Relaxed point defects in Bi3ScS6 (R-3)

Each is one defect in a periodic cell, named by the atoms that it adds and removes. Nearby atoms may have rearranged, and its site needn't be the most stable one. Unless it was free, the lattice is the bulk crystal's, which may come from another functional.

Mg in place of one Bi atom (Bi17MgS36Sc6, charge +1), loosely relaxed in r2SCAN:
60
Lattice="5.9196 -10.2531 0 -5.9196 -10.2531 0 0 0 -13.0918" pbc="T T T"
S 2.167 -13.973 -12.311
S -0.814 -11.649 -12.279
S -1.342 -15.54 -12.154
S 0.795 -2.018 -11.64
Bi -2.927 -6.094 -11.391
Bi 2.032 -4.765 -11.36
Bi 0.726 -9.596 -11.334
S 4.498 -9.66 -11.217
S 0.526 -19.148 -11.143
Sc 0.029 -13.656 -10.874
Bi 4.231 -12.413 -10.456
Bi -3.158 -10.96 -10.436
S -0.86 -4.916 -10.352
S -1.358 -8.454 -10.328
S 2.15 -7.157 -10.276
Mg -1.139 -17.351 -10.203
S 1.456 -11.939 -9.613
S 0.7 -15.697 -9.519
S -2.162 -13.297 -9.52
Sc 0.006 -6.858 -8.755
S -0.903 -18.377 -7.891
S 4.627 -12.047 -7.911
S -3.751 -10.597 -7.884
S 1.291 -5.188 -7.303
S 0.76 -8.779 -7.245
S -2.03 -6.529 -7.209
Bi 0.844 -16.397 -6.976
Bi 1.871 -11.564 -7.011
Bi -2.842 -13.097 -6.905
Sc -0.034 -20.423 -6.591
Bi 2.853 -7.413 -6.181
Bi -1.859 -8.972 -6.149
Bi -0.884 -4.141 -6.14
S -1.326 -15.283 -5.883
S 2.052 -13.995 -5.95
S -0.726 -11.742 -5.945
S 3.713 -9.918 -5.229
S -4.516 -8.549 -5.226
S 0.748 -2.012 -5.18
Sc 0.013 -13.678 -4.385
S -1.31 -8.576 -3.56
S 2.241 -7.146 -3.496
S -0.728 -4.801 -3.536
S 1.324 -12.06 -2.876
S 0.76 -15.625 -2.846
S -2.048 -13.386 -2.811
Bi 3.126 -9.675 -2.651
Bi -3.99 -8.096 -2.673
Bi 0.908 -2.726 -2.626
Sc 0.038 -6.856 -2.181
Bi -1.927 -15.842 -1.755
Bi 2.82 -14.298 -1.831
Bi -0.844 -10.951 -1.812
S -0.692 -18.59 -1.614
S 4.594 -11.874 -1.5
S -3.791 -10.53 -1.538
S 0.784 -8.907 -0.814
S -2.173 -6.501 -0.84
S 1.406 -5.131 -0.819
Sc -5.859 -10.294 -0.176

Mg in place of one Bi atom (Bi17MgS36Sc6, atomic moments summing to 0.7 μB), relaxed in r2SCAN:
60
Lattice="5.9196 -10.2531 0 -5.9196 -10.2531 0 0 0 -13.0918" pbc="T T T"
Sc -0.002 -20.422 -13.025
S 2.181 -13.979 -12.253
S -0.82 -11.652 -12.292
S -1.284 -15.646 -12.153
S 3.87 -9.888 -11.471
S -4.72 -8.567 -11.464
S 0.74 -1.908 -11.539
Bi 0.941 -9.542 -11.339
Bi -2.852 -6.336 -11.346
Bi 1.921 -4.738 -11.301
Sc -0.027 -13.686 -10.922
Bi 4.053 -12.359 -10.496
Bi -3.187 -10.702 -10.51
Mg -1.01 -17.91 -10.426
S -1.281 -8.418 -10.299
S 2.174 -7.187 -10.293
S -0.706 -4.925 -10.339
S 0.563 -15.824 -9.649
S -2.187 -13.279 -9.581
S 1.359 -11.998 -9.552
Sc 0.045 -6.826 -8.76
S -0.87 -18.458 -7.948
S 4.571 -11.981 -7.888
S -3.737 -10.551 -7.893
S 0.767 -8.774 -7.201
S -2.022 -6.502 -7.221
S 1.327 -5.215 -7.222
Bi 0.8 -16.428 -7.096
Bi -2.796 -13.069 -7.015
Bi 1.884 -11.571 -6.98
Sc -0.028 -20.444 -6.563
Bi -1.891 -8.92 -6.144
Bi 2.852 -7.441 -6.141
Bi -0.857 -4.108 -6.127
S 2.042 -14.03 -5.956
S -1.284 -15.313 -5.907
S -0.736 -11.74 -5.916
S 3.728 -9.92 -5.176
S -4.55 -8.45 -5.223
S 0.771 -1.998 -5.175
Sc 0.018 -13.695 -4.377
S -1.333 -8.52 -3.551
S 2.256 -7.113 -3.483
S -0.743 -4.768 -3.53
S 1.312 -12.067 -2.852
S 0.741 -15.587 -2.759
S -2.038 -13.376 -2.796
Bi 3.12 -9.674 -2.587
Bi -3.972 -8.083 -2.607
Bi 0.89 -2.688 -2.596
Sc 0.034 -6.814 -2.16
Bi -0.912 -10.985 -1.755
Bi -1.861 -15.831 -1.682
Bi 2.806 -14.176 -1.727
S -0.728 -18.559 -1.587
S 4.629 -11.83 -1.492
S -3.861 -10.529 -1.528
S 0.78 -8.887 -0.814
S -2.186 -6.516 -0.828
S 1.379 -5.09 -0.796

Mg in place of one Bi atom (Bi47MgS96Sc16, charge -1), relaxed in r2SCAN:
160
Lattice="11.8393 6.8354 8.7279 -11.8393 6.8354 8.7279 0 -13.6708 8.7279" pbc="T T T"
Sc 5.908 3.417 4.376
S -1.389 -1.696 5.195
S 2.145 -0.307 5.193
S -0.868 2.055 5.16
S 1.298 -5.238 5.931
S -5.162 1.476 5.904
S 3.865 3.737 5.916
Bi 3.114 -2.848 6.094
Bi -4.031 -1.281 6.116
Bi 0.811 4.058 6.054
Sc -0.047 0.055 6.531
Bi -0.907 -4.141 6.986
Bi 4.008 1.287 6.982
Bi -3.088 2.806 6.959
S -3.88 -3.742 7.183
S 5.163 -1.49 7.175
S -1.306 5.224 7.198
S 0.758 -2.04 7.909
S -2.199 0.324 7.935
S 1.371 1.697 7.929
Sc -5.922 -3.419 8.737
Sc 5.901 -3.418 8.736
Sc 0.021 6.835 8.733
Sc -0.031 -13.611 8.759
S -0.826 -4.855 9.545
S -1.326 -8.808 9.632
S 2.144 -7.2 9.552
S -7.294 1.702 9.568
S 4.546 1.7 9.567
S -3.75 3.09 9.581
S 8.09 3.095 9.559
S -6.733 5.465 9.564
S 5.142 5.47 9.566
S -5.174 -5.365 10.258
S 3.867 -3.105 10.298
S -4.627 -1.801 10.283
S 7.217 -1.804 10.274
S -11.134 4.923 10.265
S 0.76 4.901 10.287
S -2.049 7.154 10.269
S 9.79 7.239 10.321
S 1.178 -12.004 10.359
Bi 3.02 -9.739 10.51
Bi -3.927 -8.196 10.503
Bi 0.876 -2.727 10.464
Bi -2.82 0.604 10.512
Bi 9.053 0.603 10.502
Bi -9.941 2.148 10.518
Bi 1.889 2.114 10.499
Bi -5.033 7.527 10.485
Bi 6.884 7.564 10.485
Sc -0.017 -6.921 10.919
Sc -5.936 3.423 10.935
Sc 5.924 3.418 10.922
Bi 4.006 -5.588 11.343
Bi -3.14 -4.009 11.336
Bi -6.828 -0.708 11.348
Bi 5.019 -0.723 11.348
Bi -1.912 4.705 11.341
Bi 9.938 4.786 11.325
Bi 2.813 6.25 11.346
Bi -9.146 6.402 11.319
Mg -0.952 -10.997 11.416
S -1.311 -1.628 11.546
S 2.03 -0.357 11.545
S 4.648 8.662 11.548
S -3.732 -10.589 11.62
S 5.148 -8.342 11.55
S -9.802 -0.315 11.561
S -0.751 1.932 11.57
S 11.089 1.949 11.587
S -7.235 8.636 11.556
S 0.684 -8.988 12.235
S -2.181 -6.509 12.268
S 1.366 -5.194 12.267
S -5.14 1.37 12.292
S 6.727 1.37 12.286
S 3.747 3.741 12.278
S -8.115 3.767 12.265
S -4.546 5.135 12.286
S 7.261 5.164 12.271
Sc -5.872 -10.247 13.091
Sc -0.012 -0.024 13.098
Sc 11.821 -0.004 13.109
S 4.554 -5.151 13.914
S -7.29 -5.148 13.911
S -3.76 -3.761 13.919
S 8.096 -3.75 13.911
S -6.725 -1.38 13.928
S 5.126 -1.378 13.929
S -1.376 5.127 13.929
S 2.179 6.508 13.927
S -0.8 8.893 13.937
S 7.214 -8.652 14.648
S -11.092 -1.952 14.635
S 0.729 -1.941 14.648
S -2.06 0.316 14.641
S 1.299 1.604 14.631
S -5.18 8.313 14.649
S 3.888 10.58 14.627
S -4.608 -8.637 14.652
S 9.797 0.294 14.687
Bi 9.028 -6.282 14.831
Bi -9.925 -4.713 14.836
Bi 1.903 -4.741 14.843
Bi -2.803 -6.274 14.862
Bi -5.039 0.706 14.873
Bi 6.839 0.7 14.865
Bi 3.125 3.99 14.859
Bi -4.027 5.558 14.869
Bi 0.896 10.985 14.869
Sc -5.933 -3.431 15.285
Sc 5.931 -3.427 15.275
Sc 0.003 6.841 15.287
Bi -6.813 -7.568 15.713
Bi 4.996 -7.557 15.717
Bi 9.947 -2.188 15.749
Bi -1.898 -2.141 15.71
Bi -9.054 -0.617 15.709
Bi 2.788 -0.589 15.707
Bi -0.9 2.709 15.692
Bi 4.02 8.131 15.708
Bi -3.131 9.68 15.705
S 2.056 -7.158 15.914
S -9.796 -7.149 15.946
S -0.743 -4.908 15.917
S 11.09 -4.915 15.853
S -7.243 1.808 15.918
S 4.618 1.798 15.915
S -3.879 3.093 15.922
S 5.163 5.354 15.922
S -1.314 12.071 15.924
S -5.107 -5.469 16.636
S 6.729 -5.473 16.626
S -8.12 -3.129 16.643
S 3.754 -3.098 16.637
S -4.565 -1.708 16.637
S 7.309 -1.731 16.645
S 0.799 4.782 16.635
S -2.167 7.168 16.649
S 1.383 8.56 16.64
S -1.383 -1.725 18.287
S 2.179 -0.332 18.281
S -0.801 2.047 18.275
S 1.305 -5.225 19.026
S -5.182 1.478 19.001
S 3.866 3.734 19.008
Bi 3.164 -2.861 19.224
Bi -4.076 -1.298 19.227
Bi 0.887 4.115 19.221
Sc -0.001 -0.007 19.627
Bi -0.896 -4.116 20.081
Bi 4.041 1.271 20.052
Bi -3.133 2.833 20.066
S -3.882 -3.752 20.287
S 5.218 -1.499 20.262
S -1.311 5.22 20.283
S 0.797 -2.043 21.006
S -2.186 0.314 20.979
S 1.374 1.707 20.977
